Relaxed structures: I41/a BaMoO4(101) on R-3m Bi2Se3(0001)

2 cells of BaMoO4(101) on 5 of Bi2Se3(0001), with [11-1] along [10-10]; the film is strained by +1.1% and −4.5% in the plane and +1.9% along its normal. The learned potential PET-MAD placed the film on the substrate, for up to three pairs of terminations. DFT then relaxed up to 6 Å on each side of the interface, with the rest of the substrate held and the rest of the film rigid, and the same atoms of each slab alone.

The interface (16 Ba, 30 Bi, 16 Mo, 64 O and 45 Se atoms), relaxed in r2SCAN+rVV10:
171
Lattice="0 7.1838 0 -10.3689 -3.5919 0 0 0 64" pbc="T T F"
Se -10.361 -3.585 7.727
Se -8.287 0.007 7.727
Se -4.139 0.007 7.727
Se -6.213 3.599 7.727
Se -2.066 3.599 7.727
Bi -8.289 -2.388 9.266
Bi -10.363 1.204 9.266
Bi -6.215 1.204 9.266
Bi -2.067 1.204 9.266
Bi -4.141 4.795 9.266
Se -10.364 -1.194 11.203
Se -6.216 -1.194 11.203
Se -8.29 2.398 11.203
Se -4.143 2.398 11.203
Se -2.069 5.99 11.203
Bi -8.295 0 13.122
Bi -4.148 0 13.122
Bi 0 0 13.122
Bi -6.221 3.592 13.122
Bi -2.074 3.592 13.122
Se -8.295 -2.395 14.681
Se -6.221 1.197 14.681
Se -2.074 1.197 14.681
Se -4.148 4.789 14.681
Se 0 4.789 14.681
Se -6.221 -1.197 17.427
Se -8.295 2.395 17.427
Se -4.148 2.395 17.427
Se 0 2.395 17.427
Se -2.074 5.986 17.427
Bi -8.295 0 18.986
Bi -4.148 0 18.986
Bi 0 0 18.986
Bi -6.221 3.592 18.986
Bi -2.074 3.592 18.986
Se -8.295 -2.395 20.921
Se -6.221 1.197 20.921
Se -2.074 1.197 20.921
Se -4.148 4.789 20.921
Se 0 4.789 20.921
Bi -6.221 -1.197 22.857
Bi -8.295 2.395 22.857
Bi -4.148 2.395 22.857
Bi 0 2.395 22.857
Bi -2.074 5.986 22.857
Se -8.295 0 24.416
Se -4.148 0 24.416
Se 0 0 24.416
Se -6.221 3.592 24.416
Se -2.074 3.592 24.416
Se -8.295 -2.395 27.162
Se -6.221 1.197 27.162
Se -2.074 1.197 27.162
Se -4.148 4.789 27.162
Se 0 4.789 27.162
Bi -6.221 -1.197 28.721
Bi -8.295 2.395 28.721
Bi -4.148 2.395 28.721
Bi 0 2.395 28.721
Bi -2.074 5.986 28.721
Se -10.362 3.585 30.641
Se -2.079 3.602 30.643
Se -8.298 -0.004 30.676
Se -4.147 -0.003 30.659
Se -6.216 3.596 30.655
Bi -8.284 -2.408 32.565
Bi -6.248 1.185 32.568
Bi -2.082 1.175 32.577
Bi -4.081 4.794 32.607
Bi -0.015 4.815 32.66
Se -10.343 -1.201 34.127
Se -6.216 -1.217 34.098
Se -4.136 2.381 34.136
Se -8.301 2.387 34.165
Se -2.08 6.023 34.209
O -6.303 2.865 36.827
O -1.089 4.598 36.809
Ba -7.148 0.396 37.032
Ba -1.959 2.152 37.03
O -0.399 0.109 37.255
O -5.582 -1.631 37.359
O -8.664 -1.612 37.766
O -3.477 0.168 37.757
Mo -5.587 3.932 38.035
Mo -0.401 5.704 38.002
O -9.091 1.573 38.301
O -3.908 3.373 38.293
O -5.829 0.901 39.209
O -0.648 2.692 39.211
Mo -9.385 -1.598 39.362
Mo -4.202 0.188 39.353
O -1.326 5.726 39.52
O -6.496 3.919 39.564
O -9.528 -3.194 40.122
O -4.337 -1.396 40.14
O -8.352 -0.618 40.416
O -3.165 1.176 40.396
Ba -7.861 1.951 40.709
Ba -2.677 3.748 40.702
Ba -6.382 -1.734 41.969
Ba -1.198 0.062 41.969
O -5.818 0.807 42.208
O -0.633 2.603 42.208
O -9.928 1.594 42.511
O -4.744 3.39 42.511
O -7.77 3.391 42.964
O -2.586 5.187 42.964
Mo -10.039 0.012 43.302
Mo -4.855 1.808 43.302
O -8.421 -0.674 43.506
O -3.237 1.122 43.506
O -10.172 -2.993 44.346
O -4.987 -1.197 44.346
Mo -8.559 3.495 44.55
Mo -3.374 5.291 44.55
O -5.648 1.91 44.886
O -0.464 3.706 44.886
O -8.68 1.913 45.34
O -3.495 3.709 45.34
O -7.586 4.494 45.639
O -2.402 6.289 45.639
Ba -7.033 -0.148 45.886
Ba -1.849 1.648 45.886
Ba -5.533 3.391 47.174
Ba -0.349 5.187 47.174
O -10.153 -3.048 47.413
O -4.969 -1.252 47.413
O -9.079 -0.465 47.716
O -3.894 1.331 47.716
O -6.921 1.332 48.169
O -1.737 3.128 48.169
Mo -9.19 -2.047 48.507
Mo -4.006 -0.251 48.507
O -7.572 4.451 48.712
O -2.388 6.246 48.712
O -9.322 2.132 49.552
O -4.138 3.928 49.552
Mo -7.709 1.436 49.756
Mo -2.525 3.232 49.756
O -9.984 -1.946 50.092
O -4.799 -0.15 50.092
O -7.83 -0.146 50.546
O -2.646 1.65 50.546
O -6.737 2.434 50.844
O -1.553 4.23 50.844
Ba -6.184 4.976 51.091
Ba -1 6.772 51.091
Ba -9.889 -0.512 52.372
Ba -4.704 1.284 52.372
O -9.36 2.058 52.624
O -4.176 3.854 52.624
O -8.236 -2.553 52.942
O -3.051 -0.757 52.942
O -6.105 -0.683 53.513
O -0.921 1.113 53.513
Mo -8.353 3.035 53.704
Mo -3.168 4.831 53.704
O -6.711 2.363 53.87
O -1.527 4.159 53.87
O -8.685 -0.14 54.801
O -3.501 1.656 54.801
Mo -7 -0.694 55.051
Mo -1.816 1.102 55.051
O -9.098 3.017 55.29
O -3.913 4.813 55.29
O -6.982 -2.302 55.756
O -1.798 -0.506 55.756
Ba -5.445 2.848 56.092
Ba -0.26 4.644 56.092
O -6.293 0.402 56.227
O -1.108 2.198 56.227

The strained slab of I41/a BaMoO4(101) alone (16 Ba, 16 Mo and 64 O atoms), relaxed in r2SCAN+rVV10:
96
Lattice="0 7.1838 0 -10.3689 -3.5919 0 0 0 33.6" pbc="T T F"
O -6.278 2.809 7.165
O -1.096 4.608 7.159
Ba -7.125 0.36 7.316
Ba -1.945 2.161 7.313
O -5.585 -1.673 7.64
O -0.406 0.128 7.637
O -8.659 -1.606 8.085
O -3.478 0.192 8.084
Mo -5.571 3.903 8.348
Mo -0.389 5.702 8.342
O -9.072 1.561 8.596
O -3.887 3.351 8.604
O -5.852 0.862 9.519
O -0.669 2.659 9.515
Mo -9.397 -1.612 9.674
Mo -4.211 0.183 9.675
O -6.476 3.901 9.879
O -1.292 5.697 9.875
O -9.518 -3.207 10.438
O -4.334 -1.413 10.436
O -8.382 -0.628 10.742
O -3.195 1.165 10.743
Ba -7.864 1.938 11.017
Ba -2.679 3.733 11.018
Ba -6.386 -1.746 12.286
Ba -1.201 0.05 12.286
O -5.821 0.795 12.525
O -0.637 2.591 12.525
O -9.932 1.582 12.828
O -4.747 3.378 12.828
O -7.774 3.379 13.281
O -2.589 5.175 13.281
Mo -10.043 0 13.619
Mo -4.858 1.796 13.619
O -8.425 -0.686 13.823
O -3.24 1.11 13.823
O -10.175 -3.005 14.663
O -4.991 -1.209 14.663
Mo -8.562 3.483 14.867
Mo -3.377 5.279 14.867
O -5.652 1.897 15.203
O -0.467 3.693 15.203
O -8.683 1.901 15.657
O -3.499 3.697 15.657
O -7.59 4.481 15.956
O -2.405 6.277 15.956
Ba -7.037 -0.16 16.203
Ba -1.852 1.636 16.203
Ba -5.537 3.378 17.491
Ba -0.352 5.174 17.491
O -10.156 -3.06 17.73
O -4.972 -1.265 17.73
O -9.082 -0.477 18.033
O -3.898 1.319 18.033
O -6.924 1.319 18.486
O -1.74 3.115 18.486
Mo -9.193 -2.059 18.824
Mo -4.009 -0.263 18.824
O -7.576 4.438 19.028
O -2.391 6.234 19.028
O -9.326 2.119 19.868
O -4.141 3.915 19.868
Mo -7.713 1.424 20.073
Mo -2.528 3.22 20.073
O -9.987 -1.958 20.408
O -4.803 -0.162 20.408
O -7.834 -0.159 20.862
O -2.649 1.637 20.862
O -6.74 2.422 21.161
O -1.556 4.218 21.161
Ba -6.188 4.964 21.408
Ba -1.003 6.76 21.408
Ba -9.892 -0.525 22.689
Ba -4.708 1.271 22.689
O -9.363 2.046 22.941
O -4.179 3.842 22.941
O -8.239 -2.565 23.259
O -3.054 -0.769 23.259
O -6.109 -0.696 23.83
O -0.924 1.1 23.83
Mo -8.356 3.023 24.021
Mo -3.172 4.819 24.021
O -6.715 2.351 24.186
O -1.53 4.146 24.186
O -8.688 -0.152 25.118
O -3.504 1.644 25.118
Mo -7.004 -0.707 25.368
Mo -1.819 1.089 25.368
O -9.101 3.004 25.607
O -3.917 4.8 25.607
O -6.985 -2.315 26.073
O -1.801 -0.519 26.073
Ba -5.448 2.836 26.409
Ba -0.264 4.632 26.409
O -6.296 0.39 26.544
O -1.112 2.185 26.544
